Relaxed structures from a DFT study of these cases:
- a single Ru adatom on TiN(111), with a full layer of NH in the places of the next N
- a 2-atom Ru cluster on TiN(111), with a full layer of NH in the places of the next N
- a 3-atom Ru cluster on TiN(111), with a full layer of NH in the places of the next N
- a 4-atom Ru cluster on TiN(111), with a full layer of NH in the places of the next N
- a 5-atom Ru cluster on TiN(111), with a full layer of NH in the places of the next N
- a 6-atom Ru cluster on TiN(111), with a full layer of NH in the places of the next N

They can include metastable forms and reference structures, such as a clean host or a free molecule. Learned potentials proposed many of the starting structures, and made any amorphous part.

A slab (H12N48O12Ru4Ti48, net moment 0.9 μB), relaxed in r2SCAN+rVV10 with the first 48 atoms held:
124
Lattice="10.3475 0 0 -5.1737 8.9612 0 0 0 28.9" pbc="T T F"
O 1.725 0 2
O 6.898 0 2
O -0.862 1.494 2
O 4.311 1.494 2
O 1.725 2.987 2
O 6.898 2.987 2
O -0.862 4.481 2
O 4.311 4.481 2
O -3.449 5.974 2
O 1.725 5.974 2
O -0.862 7.468 2
O 4.311 7.468 2
Ti 3.449 0 2.95
Ti 8.623 0 2.95
Ti 0.862 1.494 2.95
Ti 6.036 1.494 2.95
Ti -1.725 2.987 2.95
Ti 3.449 2.987 2.95
Ti 0.862 4.481 2.95
Ti 6.036 4.481 2.95
Ti -1.725 5.974 2.95
Ti 3.449 5.974 2.95
Ti -4.312 7.468 2.95
Ti 0.862 7.468 2.95
N 0 0 4.17
N 5.174 0 4.17
N 2.587 1.494 4.17
N 7.761 1.494 4.17
N 0 2.987 4.17
N 5.174 2.987 4.17
N -2.587 4.481 4.17
N 2.587 4.481 4.17
N 0 5.974 4.17
N 5.174 5.974 4.17
N -2.587 7.468 4.17
N 2.587 7.468 4.17
Ti 1.725 0 5.389
Ti 6.898 0 5.389
Ti -0.862 1.494 5.389
Ti 4.311 1.494 5.389
Ti 1.725 2.987 5.389
Ti 6.898 2.987 5.389
Ti -0.862 4.481 5.389
Ti 4.311 4.481 5.389
Ti -3.449 5.974 5.389
Ti 1.725 5.974 5.389
Ti -0.862 7.468 5.389
Ti 4.311 7.468 5.389
N 3.456 0.001 6.612
N 0.857 1.49 6.611
N 6.039 1.487 6.611
N 3.445 2.979 6.592
N 8.623 2.983 6.612
N 0.854 4.48 6.612
N 6.042 4.482 6.596
N -1.716 5.976 6.61
N 3.445 5.981 6.603
N -4.304 7.475 6.608
N 0.865 7.469 6.616
N 3.45 8.956 6.62
Ti 2.587 1.495 7.822
Ti 7.778 1.488 7.849
Ti -0.005 2.974 7.821
Ti 5.16 3.003 7.794
Ti -2.587 4.48 7.818
Ti 2.596 4.469 7.78
Ti 5.175 5.978 7.786
Ti -2.569 7.466 7.82
Ti 2.576 7.454 7.845
Ti 0.007 0.004 7.857
Ti 0.002 5.987 7.853
Ti 0.003 8.938 7.86
N 1.73 0.011 9.047
N 4.303 1.488 9.024
N 1.712 2.965 9.039
N 6.925 3.023 9.009
N -0.874 4.479 9.047
N 4.314 4.48 9.008
N -3.424 5.979 9.036
N 9.473 1.468 9.09
N 1.706 5.988 9.056
N -0.854 7.46 9.095
N 4.301 7.484 9.053
N 1.726 8.927 9.098
Ti 6.04 1.574 10.138
Ti 3.446 2.981 10.246
Ti 0.901 4.46 10.174
Ti 3.494 5.926 10.181
Ti 6.036 7.42 10.186
Ti -1.718 3.021 10.324
Ti 6.048 4.486 10.255
Ti -1.699 5.968 10.319
Ti -1.78 8.951 10.253
Ti 0.852 1.455 10.362
Ti 3.404 8.908 10.37
Ti 0.788 7.537 10.464
N 5.153 3.035 11.304
N 2.598 4.468 11.328
N 5.184 5.957 11.315
N 5.176 0.276 11.408
N 2.602 1.509 11.375
N 7.6 1.665 11.436
N 7.75 4.495 11.373
N 0.044 3.008 11.468
N 0.093 5.845 11.462
N 2.623 7.335 11.498
N -2.633 7.452 11.477
N -5.059 8.84 11.49
H 4.483 0.853 11.924
H 2.563 6.411 11.963
H 6.965 1.702 12.244
Ru 9.341 1.345 12.271
H 5.158 3.007 12.321
H 0.342 3.464 12.328
H 2.684 4.34 12.335
H 0.559 5.388 12.256
H 5.125 5.931 12.331
H -3.249 7.425 12.296
H 5.518 8.311 12.333
H 2.564 1.514 12.393
H 7.699 4.484 12.388
Ru -1.016 6.989 12.659
Ru 0.612 8.481 13.121
Ru 2.875 8.312 13.21

A slab (H12N48O12Ru4Ti48, net moment 3.8 μB), relaxed in r2SCAN+rVV10 with the first 48 atoms held:
124
Lattice="10.3475 0 0 -5.1737 8.9612 0 0 0 28.9" pbc="T T F"
O 1.725 0 2
O 6.898 0 2
O -0.862 1.494 2
O 4.311 1.494 2
O 1.725 2.987 2
O 6.898 2.987 2
O -0.862 4.481 2
O 4.311 4.481 2
O -3.449 5.974 2
O 1.725 5.974 2
O -0.862 7.468 2
O 4.311 7.468 2
Ti 3.449 0 2.95
Ti 8.623 0 2.95
Ti 0.862 1.494 2.95
Ti 6.036 1.494 2.95
Ti -1.725 2.987 2.95
Ti 3.449 2.987 2.95
Ti 0.862 4.481 2.95
Ti 6.036 4.481 2.95
Ti -1.725 5.974 2.95
Ti 3.449 5.974 2.95
Ti -4.312 7.468 2.95
Ti 0.862 7.468 2.95
N 0 0 4.17
N 5.174 0 4.17
N 2.587 1.494 4.17
N 7.761 1.494 4.17
N 0 2.987 4.17
N 5.174 2.987 4.17
N -2.587 4.481 4.17
N 2.587 4.481 4.17
N 0 5.974 4.17
N 5.174 5.974 4.17
N -2.587 7.468 4.17
N 2.587 7.468 4.17
Ti 1.725 0 5.389
Ti 6.898 0 5.389
Ti -0.862 1.494 5.389
Ti 4.311 1.494 5.389
Ti 1.725 2.987 5.389
Ti 6.898 2.987 5.389
Ti -0.862 4.481 5.389
Ti 4.311 4.481 5.389
Ti -3.449 5.974 5.389
Ti 1.725 5.974 5.389
Ti -0.862 7.468 5.389
Ti 4.311 7.468 5.389
N 3.451 0.003 6.604
N 0.861 1.491 6.602
N 6.029 1.498 6.612
N -1.724 2.99 6.604
N 3.447 2.991 6.616
N 0.867 4.481 6.616
N 6.04 4.48 6.611
N -1.717 5.971 6.612
N 3.449 5.974 6.617
N 0.86 7.471 6.611
N 6.034 7.462 6.603
N 3.445 8.957 6.603
Ti 5.165 0.008 7.829
Ti 2.576 1.484 7.82
Ti 7.763 1.496 7.79
Ti -0.003 2.973 7.82
Ti 5.17 3.006 7.847
Ti -2.576 4.477 7.829
Ti 0.018 5.98 7.847
Ti 5.188 5.961 7.83
Ti -2.586 7.471 7.79
Ti 2.568 7.473 7.831
Ti 5.168 8.952 7.81
Ti 2.591 4.488 7.86
N 4.302 1.5 9.046
N 9.474 1.489 9.033
N 1.722 2.982 9.045
N -0.853 4.476 9.045
N 4.303 7.453 9.039
N -3.448 8.949 9.033
N 6.873 0.011 9.05
N 6.888 3.002 9.052
N 4.318 4.493 9.079
N -3.427 5.958 9.051
N 1.732 5.986 9.079
N -0.844 7.466 9.052
Ti 8.636 0.037 10.217
Ti 3.445 2.938 10.245
Ti 0.822 4.453 10.245
Ti -4.286 7.497 10.217
Ti 0.861 1.491 10.276
Ti 6.039 1.488 10.251
Ti 8.603 2.988 10.267
Ti -1.732 5.974 10.251
Ti 3.482 6.032 10.253
Ti -1.714 8.945 10.267
Ti 6.008 4.487 10.384
Ti 0.882 7.447 10.384
N 2.578 1.446 11.344
N 7.756 1.496 11.34
N -0.037 2.956 11.344
N -2.582 7.465 11.34
N 5.172 8.958 11.328
N 5.169 0.011 11.363
N -2.575 4.482 11.363
N 5.244 6.044 11.445
N 2.612 7.564 11.445
N 5.165 2.967 11.488
N -0.013 5.956 11.488
N 2.362 4.09 11.684
H 0.021 0.036 12.346
H 5.422 2.42 12.308
H 1.943 3.365 12.272
H -0.615 5.905 12.308
H 5.508 6.608 12.264
H 2.969 8.074 12.264
H 2.644 1.4 12.359
H 7.793 1.494 12.356
H -0.109 2.99 12.359
H 7.75 4.467 12.378
Ru 4.155 4.622 12.404
Ru 1.925 5.909 12.404
H -2.603 7.495 12.356
H -0.006 8.945 12.378
Ru 3.651 6.325 14.28
Ru 2.538 4.397 14.473

A slab (H12N48O12Ru4Ti48, net moment 2.8 μB), relaxed in r2SCAN+rVV10 with the first 48 atoms held:
124
Lattice="10.3475 0 0 -5.1737 8.9612 0 0 0 28.9" pbc="T T F"
O 1.725 0 2
O 6.898 0 2
O -0.862 1.494 2
O 4.311 1.494 2
O 1.725 2.987 2
O 6.898 2.987 2
O -0.862 4.481 2
O 4.311 4.481 2
O -3.449 5.974 2
O 1.725 5.974 2
O -0.862 7.468 2
O 4.311 7.468 2
Ti 3.449 0 2.95
Ti 8.623 0 2.95
Ti 0.862 1.494 2.95
Ti 6.036 1.494 2.95
Ti -1.725 2.987 2.95
Ti 3.449 2.987 2.95
Ti 0.862 4.481 2.95
Ti 6.036 4.481 2.95
Ti -1.725 5.974 2.95
Ti 3.449 5.974 2.95
Ti -4.312 7.468 2.95
Ti 0.862 7.468 2.95
N 0 0 4.17
N 5.174 0 4.17
N 2.587 1.494 4.17
N 7.761 1.494 4.17
N 0 2.987 4.17
N 5.174 2.987 4.17
N -2.587 4.481 4.17
N 2.587 4.481 4.17
N 0 5.974 4.17
N 5.174 5.974 4.17
N -2.587 7.468 4.17
N 2.587 7.468 4.17
Ti 1.725 0 5.389
Ti 6.898 0 5.389
Ti -0.862 1.494 5.389
Ti 4.311 1.494 5.389
Ti 1.725 2.987 5.389
Ti 6.898 2.987 5.389
Ti -0.862 4.481 5.389
Ti 4.311 4.481 5.389
Ti -3.449 5.974 5.389
Ti 1.725 5.974 5.389
Ti -0.862 7.468 5.389
Ti 4.311 7.468 5.389
N 3.449 0 6.609
N 8.62 0.004 6.607
N 0.86 1.498 6.607
N 6.041 1.493 6.607
N -1.725 2.987 6.613
N 3.463 2.987 6.617
N 0.861 4.476 6.606
N 6.041 4.481 6.607
N -1.728 5.97 6.606
N 3.449 5.974 6.609
N -4.318 7.479 6.617
N 0.856 7.456 6.617
Ti 5.177 0.018 7.811
Ti 2.57 1.487 7.811
Ti 7.747 1.469 7.837
Ti 0.028 2.987 7.837
Ti -2.601 4.505 7.837
Ti 2.57 4.487 7.811
Ti 5.177 5.956 7.811
Ti -2.573 7.456 7.811
Ti 2.601 7.479 7.811
Ti -0.018 0.031 7.856
Ti 5.21 2.987 7.855
Ti -0.018 5.943 7.855
N 1.711 0.035 9.042
N -0.857 1.484 9.011
N 4.349 1.488 9.042
N 6.887 2.987 9.011
N -0.857 4.49 9.011
N 4.349 4.487 9.042
N 1.711 5.939 9.042
N -0.886 7.438 9.042
N 4.288 7.497 9.042
N 1.761 2.987 9.071
N -3.467 6.006 9.071
N 1.706 8.929 9.071
Ti -1.725 2.987 10.061
Ti 3.513 2.987 10.226
Ti 0.83 7.412 10.226
Ti -4.343 7.523 10.226
Ti 3.449 0 10.251
Ti 3.45 5.974 10.251
Ti 8.552 0.012 10.364
Ti 6.082 1.438 10.364
Ti 0.887 1.561 10.364
Ti 0.887 4.413 10.364
Ti 6.082 4.536 10.364
Ti -1.795 5.962 10.364
N 2.682 1.479 11.325
N 2.682 4.495 11.325
N 5.114 6.049 11.325
N 2.552 7.378 11.325
N -2.622 7.557 11.325
N -0.06 8.887 11.325
N -0.01 0.017 11.481
N 5.193 2.987 11.481
N -0.01 5.957 11.481
N 7.444 0.946 11.977
N 0.632 2.987 11.977
N -2.903 5.028 11.977
Ru -1.006 1.743 12.157
Ru 7.187 2.987 12.156
Ru -1.006 4.231 12.157
H 2.676 1.447 12.339
H 4.623 2.988 12.324
H 2.675 4.529 12.339
H 5.089 6.028 12.339
H 0.275 6.451 12.324
H 2.584 7.368 12.339
H -2.59 7.568 12.339
H -4.899 8.486 12.325
H -0.085 8.909 12.339
H 7.076 0.308 12.676
H 1.369 2.987 12.675
H -3.271 5.666 12.676
Ru -1.724 2.987 14.293

A slab (H12N48O12Ru4Ti48), relaxed in RPBE with the first 48 atoms held:
124
Lattice="10.3475 0 0 -5.1737 8.9612 0 0 0 28.9" pbc="T T F"
O 1.725 0 2
O 6.898 0 2
O -0.862 1.494 2
O 4.311 1.494 2
O 1.725 2.987 2
O 6.898 2.987 2
O -0.862 4.481 2
O 4.311 4.481 2
O -3.449 5.974 2
O 1.725 5.974 2
O -0.862 7.468 2
O 4.311 7.468 2
Ti 3.449 0 2.95
Ti 8.623 0 2.95
Ti 0.862 1.494 2.95
Ti 6.036 1.494 2.95
Ti -1.725 2.987 2.95
Ti 3.449 2.987 2.95
Ti 0.862 4.481 2.95
Ti 6.036 4.481 2.95
Ti -1.725 5.974 2.95
Ti 3.449 5.974 2.95
Ti -4.312 7.468 2.95
Ti 0.862 7.468 2.95
N 0 0 4.17
N 5.174 0 4.17
N 2.587 1.494 4.17
N 7.761 1.494 4.17
N 0 2.987 4.17
N 5.174 2.987 4.17
N -2.587 4.481 4.17
N 2.587 4.481 4.17
N 0 5.974 4.17
N 5.174 5.974 4.17
N -2.587 7.468 4.17
N 2.587 7.468 4.17
Ti 1.725 0 5.389
Ti 6.898 0 5.389
Ti -0.862 1.494 5.389
Ti 4.311 1.494 5.389
Ti 1.725 2.987 5.389
Ti 6.898 2.987 5.389
Ti -0.862 4.481 5.389
Ti 4.311 4.481 5.389
Ti -3.449 5.974 5.389
Ti 1.725 5.974 5.389
Ti -0.862 7.468 5.389
Ti 4.311 7.468 5.389
N 3.46 0.003 6.647
N 0.859 1.493 6.643
N 6.037 1.488 6.645
N 3.446 2.982 6.627
N 8.623 2.985 6.643
N 0.853 4.478 6.648
N 6.041 4.485 6.634
N -1.715 5.978 6.644
N 3.446 5.978 6.639
N -4.302 7.475 6.639
N 0.862 7.467 6.648
N 3.448 8.954 6.65
Ti 2.592 4.468 7.848
Ti 0.009 0.006 7.903
Ti 2.589 1.496 7.88
Ti 7.775 1.492 7.896
Ti -0.011 2.966 7.887
Ti 5.162 3.006 7.855
Ti -2.582 4.483 7.879
Ti 0.005 5.984 7.919
Ti 5.173 5.99 7.854
Ti 2.569 7.442 7.893
Ti -2.563 7.471 7.874
Ti 0.017 8.941 7.928
N 1.74 0.01 9.116
N 4.299 1.488 9.101
N 1.71 2.974 9.121
N 6.92 3.021 9.082
N -0.872 4.476 9.124
N 4.309 4.488 9.09
N -3.424 5.979 9.103
N 4.303 7.484 9.12
N 9.478 1.472 9.157
N 1.7 5.99 9.152
N -0.845 7.461 9.177
N 1.725 8.919 9.178
Ti 6.043 1.565 10.237
Ti 3.452 2.983 10.349
Ti 0.895 4.471 10.289
Ti 6.045 4.485 10.349
Ti 3.487 5.929 10.293
Ti 6.047 7.427 10.281
Ti 0.857 1.464 10.443
Ti -1.727 3.012 10.419
Ti -1.713 5.961 10.393
Ti 3.427 8.903 10.362
Ti -1.772 8.955 10.359
Ti 0.78 7.539 10.613
N 5.152 3.045 11.428
N 5.189 5.957 11.43
N 2.604 1.516 11.5
N 2.598 4.48 11.459
N 7.749 4.495 11.49
N 5.184 0.297 11.555
N 7.594 1.675 11.577
N 0.013 2.946 11.622
N 0.071 5.826 11.618
N -2.643 7.445 11.618
N -5.033 8.857 11.597
N 2.671 7.415 11.684
H 4.447 0.832 12.066
H 2.575 6.466 12.107
Ru 9.267 1.225 12.438
H 6.969 1.702 12.403
H 5.171 3.008 12.45
H 2.54 1.521 12.521
H 0.31 3.385 12.495
H 2.672 4.354 12.471
H 7.709 4.477 12.51
H 0.41 5.318 12.453
H 5.128 5.947 12.451
H -3.245 7.341 12.454
H -4.767 8.366 12.462
Ru -1.006 7.042 12.796
Ru 0.655 8.484 13.285
Ru 2.94 8.262 13.504

A slab (H12N48O12Ru4Ti48), relaxed in PBEsol with the first 48 atoms held:
124
Lattice="10.3475 0 0 -5.1737 8.9612 0 0 0 28.9" pbc="T T F"
O 1.725 0 2
O 6.898 0 2
O -0.862 1.494 2
O 4.311 1.494 2
O 1.725 2.987 2
O 6.898 2.987 2
O -0.862 4.481 2
O 4.311 4.481 2
O -3.449 5.974 2
O 1.725 5.974 2
O -0.862 7.468 2
O 4.311 7.468 2
Ti 3.449 0 2.95
Ti 8.623 0 2.95
Ti 0.862 1.494 2.95
Ti 6.036 1.494 2.95
Ti -1.725 2.987 2.95
Ti 3.449 2.987 2.95
Ti 0.862 4.481 2.95
Ti 6.036 4.481 2.95
Ti -1.725 5.974 2.95
Ti 3.449 5.974 2.95
Ti -4.312 7.468 2.95
Ti 0.862 7.468 2.95
N 0 0 4.17
N 5.174 0 4.17
N 2.587 1.494 4.17
N 7.761 1.494 4.17
N 0 2.987 4.17
N 5.174 2.987 4.17
N -2.587 4.481 4.17
N 2.587 4.481 4.17
N 0 5.974 4.17
N 5.174 5.974 4.17
N -2.587 7.468 4.17
N 2.587 7.468 4.17
Ti 1.725 0 5.389
Ti 6.898 0 5.389
Ti -0.862 1.494 5.389
Ti 4.311 1.494 5.389
Ti 1.725 2.987 5.389
Ti 6.898 2.987 5.389
Ti -0.862 4.481 5.389
Ti 4.311 4.481 5.389
Ti -3.449 5.974 5.389
Ti 1.725 5.974 5.389
Ti -0.862 7.468 5.389
Ti 4.311 7.468 5.389
N 3.459 0.004 6.602
N 0.859 1.491 6.599
N 6.041 1.486 6.598
N -1.724 2.985 6.597
N 3.447 2.978 6.582
N 0.855 4.479 6.6
N 6.042 4.486 6.584
N -1.717 5.98 6.596
N 3.445 5.979 6.592
N -4.306 7.477 6.596
N 0.863 7.468 6.602
N 3.449 8.955 6.604
Ti 0.006 0.009 7.831
Ti 2.587 1.492 7.805
Ti 7.782 1.488 7.824
Ti -0.006 2.971 7.802
Ti 5.165 3.004 7.775
Ti -2.583 4.486 7.796
Ti 2.593 4.463 7.767
Ti 0.001 5.982 7.828
Ti 5.178 5.983 7.774
Ti -2.571 7.473 7.794
Ti 2.572 7.45 7.814
Ti 0.011 8.943 7.843
N 1.74 0.012 9.02
N 4.298 1.482 8.998
N 9.473 1.464 9.046
N 1.711 2.965 9.016
N 6.927 3.029 8.973
N -0.871 4.48 9.008
N 4.315 4.477 8.976
N -3.43 5.982 8.997
N 1.7 5.989 9.031
N 4.297 7.485 9.017
N -0.852 7.464 9.056
N 1.723 8.919 9.07
Ti 6.051 1.577 10.095
Ti 3.496 5.92 10.135
Ti 3.458 2.982 10.205
Ti 0.893 4.466 10.154
Ti 6.041 4.487 10.209
Ti -1.722 5.955 10.233
Ti 6.046 7.426 10.153
Ti -1.768 8.944 10.246
Ti 0.866 1.464 10.299
Ti -1.73 3.033 10.258
Ti 3.401 8.877 10.294
Ti 0.78 7.531 10.438
N 2.612 1.512 11.341
N 5.155 3.046 11.267
N 2.597 4.474 11.292
N 7.745 4.503 11.318
N 5.183 5.959 11.27
N 5.192 0.326 11.375
N 7.606 1.689 11.414
N 0.069 5.827 11.433
N 2.637 7.306 11.443
N -2.679 7.443 11.448
N 0.04 3.002 11.451
N -5.059 8.854 11.471
H 4.45 0.892 11.871
H 2.539 6.343 11.872
Ru 9.347 1.366 12.148
H 6.967 1.62 12.239
H 5.2 2.987 12.291
H 0.345 3.48 12.309
H 2.695 4.323 12.303
H 7.721 4.49 12.341
H 0.433 5.357 12.287
H 5.099 5.949 12.293
H -3.246 7.299 12.314
H -4.797 8.315 12.314
H 2.53 1.525 12.364
Ru -1.008 7.089 12.493
Ru 0.689 8.486 13.011
Ru 2.963 8.307 13.077

A slab (H12N48O12Ru4Ti48, net moment 2.8 μB), relaxed in RPBE with the first 48 atoms held:
124
Lattice="10.3475 0 0 -5.1737 8.9612 0 0 0 28.9" pbc="T T F"
O 1.725 0 2
O 6.898 0 2
O -0.862 1.494 2
O 4.311 1.494 2
O 1.725 2.987 2
O 6.898 2.987 2
O -0.862 4.481 2
O 4.311 4.481 2
O -3.449 5.974 2
O 1.725 5.974 2
O -0.862 7.468 2
O 4.311 7.468 2
Ti 3.449 0 2.95
Ti 8.623 0 2.95
Ti 0.862 1.494 2.95
Ti 6.036 1.494 2.95
Ti -1.725 2.987 2.95
Ti 3.449 2.987 2.95
Ti 0.862 4.481 2.95
Ti 6.036 4.481 2.95
Ti -1.725 5.974 2.95
Ti 3.449 5.974 2.95
Ti -4.312 7.468 2.95
Ti 0.862 7.468 2.95
N 0 0 4.17
N 5.174 0 4.17
N 2.587 1.494 4.17
N 7.761 1.494 4.17
N 0 2.987 4.17
N 5.174 2.987 4.17
N -2.587 4.481 4.17
N 2.587 4.481 4.17
N 0 5.974 4.17
N 5.174 5.974 4.17
N -2.587 7.468 4.17
N 2.587 7.468 4.17
Ti 1.725 0 5.389
Ti 6.898 0 5.389
Ti -0.862 1.494 5.389
Ti 4.311 1.494 5.389
Ti 1.725 2.987 5.389
Ti 6.898 2.987 5.389
Ti -0.862 4.481 5.389
Ti 4.311 4.481 5.389
Ti -3.449 5.974 5.389
Ti 1.725 5.974 5.389
Ti -0.862 7.468 5.389
Ti 4.311 7.468 5.389
N 3.45 0.003 6.636
N 0.861 1.491 6.634
N 6.028 1.5 6.645
N -1.722 2.99 6.636
N 3.447 2.993 6.648
N 0.869 4.482 6.648
N 6.04 4.481 6.645
N -1.715 5.971 6.645
N 0.861 7.472 6.645
N 6.035 7.461 6.635
N 3.444 8.958 6.635
N 3.449 5.973 6.65
Ti 7.764 1.494 7.847
Ti -2.588 7.471 7.847
Ti 5.164 0.011 7.888
Ti 2.576 1.487 7.877
Ti 0 2.975 7.877
Ti 5.168 3.01 7.906
Ti -2.572 4.478 7.888
Ti 2.592 4.49 7.922
Ti 0.022 5.981 7.906
Ti 5.186 5.962 7.89
Ti 2.57 7.472 7.89
Ti 5.167 8.95 7.865
N 6.873 0.011 9.124
N 4.301 1.506 9.122
N 9.473 1.487 9.104
N 1.724 2.986 9.125
N 6.887 3.001 9.122
N -0.846 4.478 9.122
N -3.427 5.957 9.124
N -0.845 7.465 9.122
N 4.303 7.453 9.118
N -3.449 8.948 9.104
N 4.318 4.494 9.16
N 1.733 5.987 9.16
Ti 8.631 0.035 10.31
Ti 6.035 1.493 10.342
Ti 3.438 2.943 10.349
Ti 0.829 4.449 10.349
Ti -1.725 5.973 10.342
Ti -4.285 7.492 10.31
Ti 0.86 1.489 10.361
Ti 8.601 2.988 10.351
Ti 3.48 6.028 10.356
Ti -1.713 8.943 10.351
Ti 6.01 4.486 10.478
Ti 0.88 7.448 10.479
N -0.001 -0.001 11.444
N 5.165 0.011 11.48
N 2.575 1.434 11.458
N 7.754 1.499 11.457
N -0.045 2.947 11.458
N -2.573 4.479 11.48
N -2.58 7.465 11.457
N 5.162 2.969 11.629
N -0.01 5.955 11.629
N 5.248 6.035 11.58
N 2.603 7.563 11.58
N 2.339 4.051 11.885
H 5.54 6.593 12.396
H 2.94 8.094 12.396
H 0.032 0.055 12.464
H 2.651 1.371 12.475
H 7.783 1.514 12.477
H 5.417 2.416 12.451
H -0.138 2.981 12.475
H 1.917 3.322 12.472
H 7.761 4.464 12.501
H -0.616 5.899 12.451
H -2.58 7.497 12.477
H -0.015 8.953 12.501
Ru 4.145 4.611 12.568
Ru 1.92 5.896 12.568
Ru 3.656 6.332 14.473
Ru 2.551 4.418 14.664

A slab (H12N48O12Ru4Ti48, net moment 2.5 μB), relaxed in PBEsol with the first 48 atoms held:
124
Lattice="10.3475 0 0 -5.1737 8.9612 0 0 0 28.9" pbc="T T F"
O 1.725 0 2
O 6.898 0 2
O -0.862 1.494 2
O 4.311 1.494 2
O 1.725 2.987 2
O 6.898 2.987 2
O -0.862 4.481 2
O 4.311 4.481 2
O -3.449 5.974 2
O 1.725 5.974 2
O -0.862 7.468 2
O 4.311 7.468 2
Ti 3.449 0 2.95
Ti 8.623 0 2.95
Ti 0.862 1.494 2.95
Ti 6.036 1.494 2.95
Ti -1.725 2.987 2.95
Ti 3.449 2.987 2.95
Ti 0.862 4.481 2.95
Ti 6.036 4.481 2.95
Ti -1.725 5.974 2.95
Ti 3.449 5.974 2.95
Ti -4.312 7.468 2.95
Ti 0.862 7.468 2.95
N 0 0 4.17
N 5.174 0 4.17
N 2.587 1.494 4.17
N 7.761 1.494 4.17
N 0 2.987 4.17
N 5.174 2.987 4.17
N -2.587 4.481 4.17
N 2.587 4.481 4.17
N 0 5.974 4.17
N 5.174 5.974 4.17
N -2.587 7.468 4.17
N 2.587 7.468 4.17
Ti 1.725 0 5.389
Ti 6.898 0 5.389
Ti -0.862 1.494 5.389
Ti 4.311 1.494 5.389
Ti 1.725 2.987 5.389
Ti 6.898 2.987 5.389
Ti -0.862 4.481 5.389
Ti 4.311 4.481 5.389
Ti -3.449 5.974 5.389
Ti 1.725 5.974 5.389
Ti -0.862 7.468 5.389
Ti 4.311 7.468 5.389
N 3.451 0.004 6.592
N 0.861 1.492 6.591
N 6.028 1.5 6.6
N -1.722 2.99 6.592
N 3.446 2.992 6.602
N 0.868 4.481 6.602
N 6.04 4.48 6.598
N -1.716 5.97 6.6
N 3.449 5.973 6.601
N 0.859 7.471 6.598
N 6.036 7.464 6.589
N 3.446 8.959 6.589
Ti 5.164 0.008 7.81
Ti 2.578 1.487 7.802
Ti 7.764 1.496 7.776
Ti -0.001 2.976 7.802
Ti 5.171 3.006 7.826
Ti -2.576 4.476 7.81
Ti 2.59 4.487 7.844
Ti 0.018 5.981 7.826
Ti 5.19 5.964 7.803
Ti -2.587 7.471 7.776
Ti 2.57 7.477 7.803
Ti 5.169 8.953 7.793
N 6.869 0.015 9.018
N 4.298 1.505 9.018
N 9.473 1.486 9.003
N 1.72 2.978 9.021
N 6.89 3 9.018
N -0.845 4.474 9.018
N 4.321 4.491 9.031
N -3.422 5.956 9.018
N 1.729 5.988 9.031
N -0.847 7.467 9.018
N 4.308 7.462 8.999
N -3.449 8.947 9.003
Ti 8.625 0.03 10.182
Ti 0.855 1.481 10.23
Ti 6.029 1.498 10.213
Ti 3.43 2.943 10.216
Ti 8.599 2.985 10.218
Ti 0.834 4.442 10.216
Ti -1.717 5.97 10.213
Ti 3.484 6.035 10.169
Ti -4.287 7.485 10.182
Ti -1.715 8.94 10.218
Ti 6.017 4.486 10.321
Ti 0.876 7.454 10.321
N 5.164 0.011 11.319
N 2.572 1.435 11.301
N 7.751 1.494 11.3
N -0.044 2.945 11.301
N -2.573 4.478 11.319
N -2.582 7.46 11.3
N 5.167 8.95 11.29
N 5.236 6.032 11.394
N 2.605 7.551 11.394
N 5.152 2.973 11.455
N -0.001 5.949 11.455
N 2.315 4.009 11.749
H 5.485 6.607 12.227
H 2.98 8.054 12.226
H 0.029 0.05 12.315
H 2.679 1.384 12.321
H 7.787 1.5 12.324
H 5.407 2.397 12.27
H -0.141 3.012 12.321
H 1.877 3.252 12.308
H 7.717 4.466 12.342
Ru 4.136 4.603 12.302
H -0.628 5.881 12.27
Ru 1.918 5.884 12.302
H -2.594 7.494 12.324
H 0.009 8.917 12.342
Ru 3.66 6.339 14.121
Ru 2.564 4.44 14.31
